Relaxed structures: RbLiWO4

In RbLiWO4, every W atom was replaced by Mo or Te. Each began in the structure of RbLiWO4, and the atoms and the lattice relaxed within its symmetry.

RbLiWO4 (I-4), relaxed in r2SCAN+D3(BJ)-ATM (our DFT code):
{"group": "I-4", "cell": {"a": 5.748, "c": 7.733}, "sites": [["Li", "2d", 0, 0.5, 0.75], ["O", "8g", 0.1097, 0.7721, 0.6324], ["Rb", "2a", 0, 0, 0], ["W", "2b", 0, 0, 0.5]]}

RbLiWO4 (I-4), relaxed in AM05 (SIESTA):
{"group": "I-4", "cell": {"a": 5.843, "c": 7.812}, "sites": [["Li", "2d", 0, 0.5, 0.75], ["O", "8g", 0.1093, 0.7747, 0.632], ["Rb", "2a", 0, 0, 0], ["W", "2b", 0, 0, 0.5]]}

RbLiMoO4 (I-4), relaxed in PBEsol (our DFT code):
{"group": "I-4", "cell": {"a": 5.755, "c": 7.768}, "sites": [["Li", "2d", 0, 0.5, 0.75], ["Mo", "2b", 0, 0, 0.5], ["O", "8g", 0.1068, 0.7723, 0.6309], ["Rb", "2a", 0, 0, 0]]}

RbLiMoO4 (I-4), relaxed in r2SCAN+D3(BJ)-ATM (our DFT code):
{"group": "I-4", "cell": {"a": 5.741, "c": 7.686}, "sites": [["Li", "2d", 0, 0.5, 0.75], ["Mo", "2b", 0, 0, 0.5], ["O", "8g", 0.1094, 0.7735, 0.6324], ["Rb", "2a", 0, 0, 0]]}

RbLiMoO4 (I-4), relaxed in AM05 (SIESTA):
{"group": "I-4", "cell": {"a": 5.835, "c": 7.747}, "sites": [["Li", "2d", 0, 0.5, 0.75], ["Mo", "2b", 0, 0, 0.5], ["O", "8g", 0.109, 0.7761, 0.6324], ["Rb", "2a", 0, 0, 0]]}

RbLiTeO4 (I-4), relaxed in PBEsol (our DFT code):
{"group": "I-4", "cell": {"a": 5.805, "c": 7.641}, "sites": [["Li", "2d", 0, 0.5, 0.75], ["O", "8g", 0.1227, 0.7733, 0.6378], ["Rb", "2a", 0, 0, 0], ["Te", "2b", 0, 0, 0.5]]}

RbLiTeO4 (I-4), relaxed in r2SCAN+D3(BJ)-ATM (our DFT code):
{"group": "I-4", "cell": {"a": 5.777, "c": 7.597}, "sites": [["Li", "2d", 0, 0.5, 0.75], ["O", "8g", 0.1225, 0.7737, 0.6379], ["Rb", "2a", 0, 0, 0], ["Te", "2b", 0, 0, 0.5]]}
